Relaxed structures: Fd-3m Ge(100) on P42/m PdS(001)

5 cells of Ge(100) on 2 of PdS(001), with [031] along [110]; the film is strained by +1.9% and +1.9% in the plane and −1.8% along its normal. The learned potential PET-MAD placed the film on the substrate, for up to three pairs of terminations. DFT then relaxed up to 6 Å on each side of the interface, with the rest of the substrate held and the rest of the film rigid, and the same atoms of each slab alone.

The interface (Ge80H10Pd56S56), relaxed in r2SCAN+rVV10:
202
Lattice="6.4478 6.4478 0 -6.4478 6.4478 0 0 0 60.48" pbc="T T F"
Pd -2.421 5.807 7.839
Pd 3.247 3.256 8.199
Pd -3.042 3.174 8.254
S -0.838 4.191 8.261
S 2.305 5.372 8.428
S 4.331 7.507 8.528
S -4.455 5.189 8.556
Pd 0.211 6.353 8.59
Pd -0.005 0.051 8.657
S -1.878 7.766 8.709
S 1.319 1.99 8.816
S 1.331 8.425 8.82
S -1.2 10.928 8.814
Pd 0.001 3.245 10.254
Pd 0.03 9.654 10.337
Pd -3.1 4.891 10.434
Pd 3.51 4.945 10.398
Pd 3.013 7.947 10.43
Pd -3.446 8.016 10.454
S -1.254 4.435 11.827
S 1.186 2.03 11.879
S 1.229 8.422 11.905
S -1.199 10.885 11.898
Pd -0.014 6.425 12.037
Pd -6.44 6.451 12.062
S -4.461 5.212 12.222
S 1.987 5.209 12.176
S -1.981 7.683 12.214
S 4.48 7.674 12.211
Pd -1.661 3.022 13.701
Pd 1.661 3.426 13.701
Pd -3.224 6.448 13.701
Pd 3.224 6.448 13.701
Pd -1.661 9.47 13.701
Pd 1.661 9.874 13.701
S -4.464 5.201 15.216
S 1.984 5.201 15.216
S -1.984 7.695 15.216
S 4.464 7.695 15.216
Pd 0 0 15.355
Pd 0 6.448 15.355
S 1.247 1.984 15.494
S -1.247 4.464 15.494
S 1.247 8.431 15.494
S -1.247 10.912 15.494
Pd 0 3.224 17.009
Pd -3.022 4.787 17.009
Pd 3.426 4.787 17.009
Pd -3.426 8.108 17.009
Pd 3.022 8.108 17.009
Pd 0 9.672 17.009
S 1.247 1.984 18.524
S -1.247 4.464 18.524
S 1.247 8.431 18.524
S -1.247 10.912 18.524
Pd 0 0 18.663
Pd 0 6.448 18.663
S -4.464 5.201 18.802
S 1.984 5.201 18.802
S -1.984 7.695 18.802
S 4.464 7.695 18.802
Pd -1.661 3.022 20.317
Pd 1.661 3.426 20.317
Pd -3.224 6.448 20.317
Pd 3.224 6.448 20.317
Pd -1.661 9.47 20.317
Pd 1.661 9.874 20.317
S -4.464 5.201 21.832
S 1.984 5.201 21.832
S -1.984 7.695 21.832
S 4.464 7.695 21.832
Pd 0 0 21.971
Pd 0 6.448 21.971
S 1.247 1.984 22.109
S -1.247 4.464 22.109
S 1.247 8.431 22.109
S -1.247 10.912 22.109
Pd 0 3.224 23.624
Pd -3.022 4.787 23.624
Pd 3.426 4.787 23.624
Pd -3.426 8.108 23.624
Pd 3.022 8.108 23.624
Pd 0 9.672 23.624
S 1.255 2.008 25.143
S -1.254 4.461 25.128
S 1.24 8.417 25.137
S -1.236 10.917 25.156
Pd -6.439 6.446 25.297
Pd -0.01 6.447 25.29
S -4.455 5.192 25.422
S 1.978 5.208 25.402
S 4.444 7.648 25.405
S -1.978 7.735 25.437
Pd -1.667 2.979 26.874
Pd 1.647 3.469 26.926
Pd -3.211 6.464 26.934
Pd 1.628 9.84 26.934
Pd 3.19 6.438 26.955
Pd -1.586 9.491 27.001
S -4.486 5.159 28.405
S -1.959 7.714 28.445
S 4.396 7.722 28.418
S 1.917 5.272 28.526
Pd -0.025 6.483 28.487
Pd 6.391 6.484 28.499
S 1.265 1.973 28.604
S -1.158 4.381 28.656
S 1.096 8.511 28.807
S -1.382 11.026 28.819
Ge -2.959 4.317 30.023
Pd -3.534 7.706 30.134
Pd -0.404 2.536 30.166
Pd 2.918 8.42 30.457
Ge 2.258 5.953 30.79
Ge -0.482 10.839 30.934
Ge 0.336 0.45 31.166
Ge -2.102 6.207 31.303
Ge 1.35 9.505 32.067
Ge -1.67 1.954 32.204
Ge 3.81 4.55 32.174
Ge 0.115 5.749 32.178
Ge -4.028 7.08 32.541
Ge -0.742 3.83 33.577
Ge 0.524 7.73 33.612
Ge -4.606 4.962 33.685
Ge 4.408 6.436 33.674
Ge -3.339 9.13 33.674
Ge 2.462 7.113 35.046
Ge -1.392 8.403 35.035
Ge -0.086 12.23 35.045
Ge 1.159 3.248 35.051
Ge -2.622 4.512 35.056
Ge 0.545 1.298 36.44
Ge 1.834 5.167 36.44
Ge -2.034 6.457 36.44
Ge 3.124 9.036 36.44
Ge -0.745 10.325 36.44
Ge -1.39 1.943 37.83
Ge 3.769 4.522 37.83
Ge -0.1 5.812 37.83
Ge -3.969 7.101 37.83
Ge 1.19 9.681 37.83
Ge -0.745 3.877 39.219
Ge -4.614 5.167 39.219
Ge 4.413 6.457 39.219
Ge 0.545 7.746 39.219
Ge -3.324 9.036 39.219
Ge 1.19 3.233 40.609
Ge -2.679 4.522 40.609
Ge 2.479 7.101 40.609
Ge -1.39 8.391 40.609
Ge -0.1 12.26 40.609
Ge 0.545 1.298 41.998
Ge 1.834 5.167 41.998
Ge -2.034 6.457 41.998
Ge 3.124 9.036 41.998
Ge -0.745 10.325 41.998
Ge -1.39 1.943 43.388
Ge 3.769 4.522 43.388
Ge -0.1 5.812 43.388
Ge -3.969 7.101 43.388
Ge 1.19 9.681 43.388
Ge -0.745 3.877 44.777
Ge -4.614 5.167 44.777
Ge 4.413 6.457 44.777
Ge 0.545 7.746 44.777
Ge -3.324 9.036 44.777
Ge 1.19 3.233 46.167
Ge -2.679 4.522 46.167
Ge 2.479 7.101 46.167
Ge -1.39 8.391 46.167
Ge -0.1 12.26 46.167
Ge 0.549 1.298 47.559
Ge 1.839 5.166 47.559
Ge -2.03 6.456 47.559
Ge 3.129 9.035 47.559
Ge -0.74 10.325 47.559
Ge -1.384 1.943 48.957
Ge 3.774 4.522 48.957
Ge -0.095 5.812 48.957
Ge -3.963 7.101 48.957
Ge 1.195 9.68 48.957
Ge -0.741 3.878 50.342
Ge -4.609 5.168 50.342
Ge 4.418 6.457 50.342
Ge 0.549 7.747 50.342
Ge -3.32 9.036 50.342
Ge 1.199 3.243 51.694
Ge -2.67 4.533 51.694
Ge 2.488 7.112 51.694
Ge -1.38 8.402 51.694
Ge -0.091 12.271 51.694
H 0.286 0.522 52.619
H 0.826 2.112 52.641
H -3.043 3.402 52.641
H 1.575 4.391 52.619
H -2.293 5.681 52.619
H 2.116 5.981 52.641
H -1.753 7.271 52.641
H 2.865 8.26 52.619
H -1.004 9.55 52.619
H -0.463 11.139 52.641

The strained slab of Fd-3m Ge(100) alone (Ge80H10), relaxed in r2SCAN+rVV10:
90
Lattice="6.4478 6.4478 0 -6.4478 6.4478 0 0 0 35.84" pbc="T T F"
Ge 0.286 0.718 6.942
Ge -3.093 3.149 6.936
Ge 2.118 6.078 7.272
Ge -2.386 5.478 7.68
Ge -0.405 11.333 7.745
Ge -1.393 1.945 8.423
Ge -0.039 5.679 8.448
Ge 3.691 4.574 8.454
Ge -4.132 7.052 8.455
Ge 1.347 9.727 8.47
Ge 0.545 7.757 9.81
Ge -3.312 9.001 9.816
Ge -0.661 3.77 9.926
Ge 4.355 6.557 9.933
Ge -4.588 5.157 10.032
Ge 1.263 3.206 11.322
Ge -2.605 4.477 11.328
Ge 2.422 7.11 11.322
Ge -1.391 8.38 11.257
Ge -0.134 12.281 11.326
Ge 0.551 1.29 12.708
Ge 1.841 5.159 12.708
Ge -2.028 6.448 12.708
Ge 3.13 9.027 12.708
Ge -0.738 10.317 12.708
Ge -1.383 1.935 14.097
Ge 3.775 4.514 14.097
Ge -0.094 5.804 14.097
Ge -3.962 7.093 14.097
Ge 1.196 9.672 14.097
Ge -0.738 3.869 15.486
Ge -4.607 5.159 15.486
Ge 4.42 6.448 15.486
Ge 0.551 7.738 15.486
Ge -3.318 9.027 15.486
Ge 1.196 3.224 16.876
Ge -2.673 4.514 16.876
Ge 2.486 7.093 16.876
Ge -1.383 8.383 16.876
Ge -0.094 12.251 16.876
Ge 0.551 1.29 18.266
Ge 1.841 5.159 18.266
Ge -2.028 6.448 18.266
Ge 3.13 9.027 18.266
Ge -0.738 10.317 18.266
Ge -1.383 1.935 19.655
Ge 3.775 4.514 19.655
Ge -0.094 5.804 19.655
Ge -3.962 7.093 19.655
Ge 1.196 9.672 19.655
Ge -0.738 3.869 21.045
Ge -4.607 5.159 21.045
Ge 4.42 6.448 21.045
Ge 0.551 7.738 21.045
Ge -3.318 9.027 21.045
Ge 1.196 3.224 22.434
Ge -2.673 4.514 22.434
Ge 2.486 7.093 22.434
Ge -1.383 8.383 22.434
Ge -0.094 12.251 22.434
Ge 0.556 1.289 23.826
Ge 1.845 5.158 23.826
Ge -2.023 6.448 23.826
Ge 3.135 9.027 23.826
Ge -0.734 10.316 23.826
Ge -1.378 1.935 25.225
Ge 3.78 4.514 25.225
Ge -0.088 5.803 25.225
Ge -3.957 7.093 25.225
Ge 1.201 9.672 25.225
Ge -0.734 3.87 26.609
Ge -4.603 5.159 26.609
Ge 4.424 6.449 26.609
Ge 0.555 7.738 26.609
Ge -3.313 9.028 26.609
Ge 1.205 3.235 27.962
Ge -2.663 4.525 27.962
Ge 2.495 7.104 27.962
Ge -1.374 8.393 27.962
Ge -0.084 12.262 27.962
H 0.292 0.514 28.886
H 0.832 2.104 28.908
H -3.036 3.394 28.908
H 1.582 4.383 28.886
H -2.287 5.673 28.886
H 2.122 5.973 28.908
H -1.747 7.262 28.908
H 2.871 8.252 28.886
H -0.997 9.541 28.886
H -0.457 11.131 28.908
